Relaxed structures: R-3m Ba3V2O8(01-15) on R-3m Ba3As2O8(01-15)

1 cell of Ba3V2O8(01-15) on 1 of Ba3As2O8(01-15), with [2-1-10] along [2-1-10]; the film is strained by +0.0% and −0.1% in the plane and +0.1% along its normal. The learned potential PET-MAD placed the film on the substrate, for up to three pairs of terminations. DFT then relaxed up to 6 Å on each side of the interface, with the rest of the substrate held and the rest of the film rigid, and the same atoms of each slab alone.

The interface (12 As, 36 Ba, 96 O and 12 V atoms), relaxed in r2SCAN+rVV10:
156
Lattice="5.7519 0 0 -2.8759 10.9032 0 0 0 51.2" pbc="T T F"
O 0.489 1.594 6.696
O 1.396 5.026 6.836
O 4.267 4.905 6.974
O 2.938 9.747 7.336
Ba 2.685 2.91 7.723
As -0.015 5.18 7.727
As 0.115 0.473 7.868
Ba 2.878 6.998 7.885
Ba 0.034 9.496 7.973
O -0.046 6.857 8.178
O 4.377 0.802 8.653
O 1.388 0.635 9.019
O 0.128 4.241 9.139
O 2.894 5.574 9.975
O -1.466 8.677 10.042
O 1.502 8.688 10.005
O 2.883 2.832 10.501
Ba -0.009 2.379 10.901
Ba 0.005 6.601 11.029
As 2.886 8.911 10.969
Ba 2.875 0.056 11.223
As 2.877 4.397 11.179
O 2.851 10.505 11.561
O 1.488 4.592 12.144
O 4.264 4.592 12.144
O 2.876 7.814 12.247
O 0 9.249 13.122
O 1.488 1.567 13.225
O 4.264 1.567 13.225
O 0 6.554 13.815
As 2.876 1.802 14.185
Ba 2.876 6.142 14.21
Ba 2.876 10.428 14.299
Ba 0 3.81 14.388
As 0 8.15 14.413
O 2.876 3.398 14.783
O -1.388 8.385 15.374
O 1.388 8.385 15.374
O 2.876 0.703 15.476
O 0 2.138 16.351
O -1.388 5.36 16.454
O 1.388 5.36 16.454
O 2.876 10.347 17.044
As 0 5.595 17.415
Ba 0 9.935 17.439
Ba 2.876 3.317 17.528
As 0 1.04 17.642
Ba 2.876 7.603 17.617
O 0 7.191 18.012
O 1.388 1.275 18.602
O 4.364 1.275 18.602
O 0 4.496 18.705
O 2.876 5.931 19.581
O -1.488 9.153 19.683
O 1.488 9.153 19.683
O 2.877 3.248 20.275
As 2.876 9.387 20.634
Ba 0 2.826 20.666
Ba 2.877 0.491 20.85
Ba 0 7.114 20.754
As 2.876 4.838 20.864
O 0 0.069 21.24
O 1.495 5.072 21.823
O 4.256 5.072 21.823
O 2.875 8.289 21.913
O -0.003 9.718 22.817
O 1.493 2.055 22.914
O 4.259 2.051 22.918
O 0.001 7.039 23.508
As 2.875 2.285 23.871
Ba 2.877 6.623 23.881
Ba 0.005 0.016 23.999
Ba 0.001 4.312 24.066
As 0.001 8.629 24.101
O 2.876 3.868 24.478
O 2.869 1.185 25.148
O -1.381 8.862 25.059
O 1.383 8.863 25.056
O -0.008 2.613 26.037
O -1.396 5.843 26.135
O 1.397 5.837 26.139
O 2.875 10.816 26.737
V -0.001 6.078 27.102
Ba 0.001 10.428 27.129
Ba 2.884 3.813 27.237
V 0 1.52 27.334
Ba 2.876 8.088 27.289
O 0.002 7.679 27.709
O 1.397 1.762 28.296
O 4.359 1.759 28.302
O -0.009 4.974 28.392
O 2.87 6.412 29.293
O -1.481 9.623 29.371
O 1.481 9.627 29.372
O 2.877 3.712 29.982
V 2.876 9.86 30.337
Ba 0.001 3.288 30.374
Ba 2.876 0.969 30.526
Ba 0.003 7.595 30.458
V 2.875 5.313 30.587
O 0.003 0.56 30.935
O 1.474 5.546 31.551
O 4.277 5.553 31.55
O 2.874 8.768 31.64
O -0.002 10.174 32.504
O 1.474 2.485 32.589
O 4.274 2.481 32.587
O 0.002 7.513 33.2
V 2.875 2.715 33.561
Ba 2.874 7.065 33.61
Ba 0.001 0.453 33.688
Ba -0.001 4.75 33.769
V 0 9.099 33.82
O 2.877 4.301 34.179
O -1.402 9.326 34.792
O 1.401 9.333 34.791
O 2.874 1.644 34.881
O -0.002 3.051 35.745
O -1.402 6.264 35.829
O 1.398 6.261 35.828
O 0.002 0.39 36.441
V -0.001 6.495 36.802
Ba 2.877 4.233 36.928
Ba -0.001 10.845 36.851
Ba 2.875 8.53 37.01
V -0.001 1.976 37.061
O 0.001 8.081 37.42
O 1.401 2.209 38.032
O 4.35 2.203 38.033
O -0.002 5.424 38.121
O 2.874 6.831 38.986
O -1.478 10.041 39.069
O 1.474 10.044 39.07
O 2.876 4.139 39.676
Ba -0.002 3.691 40.049
V 2.874 10.247 40.041
Ba -0.003 8.034 40.202
Ba 2.877 1.394 40.29
V 2.874 5.74 40.283
O -0.001 0.927 40.717
O -1.469 5.967 41.234
O 1.465 5.966 41.231
O 2.871 9.07 41.263
O -0.016 10.414 42.039
O 1.445 3.033 42.37
O 4.303 3.016 42.393
O 0.004 7.773 43.058
V 2.866 3.267 43.337
Ba -0.005 5.148 43.294
Ba 0.019 0.838 43.421
Ba 2.874 7.653 43.403
V -0.001 9.472 43.472
O 2.873 4.895 43.969
O -1.44 9.718 44.32
O 1.444 9.733 44.306
O 2.835 2.095 44.499

The strained slab of R-3m Ba3V2O8(01-15) alone (18 Ba, 48 O and 12 V atoms), relaxed in r2SCAN+rVV10:
78
Lattice="5.7519 0 0 -2.8759 10.9032 0 0 0 32" pbc="T T F"
O -0.456 2.51 6.796
O -1.343 5.958 6.884
O 1.514 5.805 7.117
O 2.786 10.673 7.406
V 0.026 6.13 7.848
Ba 3.138 3.86 7.908
Ba 2.891 7.936 7.944
V -0.077 1.411 7.979
Ba -0.01 10.459 8.037
O 0.067 7.821 8.3
O 1.46 1.749 8.722
O 4.399 1.624 9.131
O -0.215 5.155 9.244
O 2.837 6.536 10.085
O -1.487 9.635 10.082
O 1.442 9.656 10.135
O 2.855 3.766 10.631
Ba 0.012 3.312 11.039
Ba -0.001 7.583 11.149
V 2.869 9.868 11.058
Ba 2.867 1.008 11.295
V 2.873 5.352 11.301
O 0.031 0.566 11.661
O 1.474 5.557 12.27
O 4.277 5.563 12.269
O 2.874 8.778 12.359
O -0.001 10.185 13.223
O 1.474 2.495 13.307
O 4.274 2.491 13.306
O 0.002 7.524 13.919
V 2.875 2.725 14.28
Ba 2.875 7.076 14.329
Ba 0.001 0.464 14.406
Ba -0.001 4.761 14.487
V 0 9.109 14.539
O 2.877 4.312 14.898
O -1.402 9.337 15.511
O 1.401 9.343 15.51
O 2.874 1.655 15.599
O -0.001 3.061 16.464
O -1.401 6.275 16.548
O 1.398 6.271 16.547
O 0.002 0.4 17.16
V -0.001 6.505 17.521
Ba 2.877 4.244 17.647
Ba -0.001 10.856 17.57
Ba 2.875 8.541 17.728
V 0 1.986 17.78
O 0.001 8.092 18.139
O 1.401 2.22 18.75
O 4.35 2.213 18.752
O -0.002 5.435 18.84
O 2.875 6.841 19.705
O -1.477 10.051 19.787
O 1.475 10.055 19.789
O 2.876 4.15 20.395
Ba -0.002 3.702 20.768
V 2.875 10.258 20.759
Ba -0.002 8.044 20.921
Ba 2.877 1.405 21.009
V 2.875 5.751 21.002
O -0.001 0.938 21.436
O -1.469 5.977 21.953
O 1.465 5.977 21.95
O 2.871 9.081 21.981
O -0.016 10.424 22.758
O 1.445 3.044 23.088
O 4.303 3.027 23.112
O 0.004 7.784 23.777
Ba -0.005 5.159 24.013
Ba 0.02 0.849 24.139
V 2.867 3.277 24.055
Ba 2.874 7.664 24.122
V -0.001 9.483 24.191
O 2.873 4.906 24.687
O -1.44 9.728 25.038
O 1.444 9.744 25.025
O 2.835 2.106 25.218
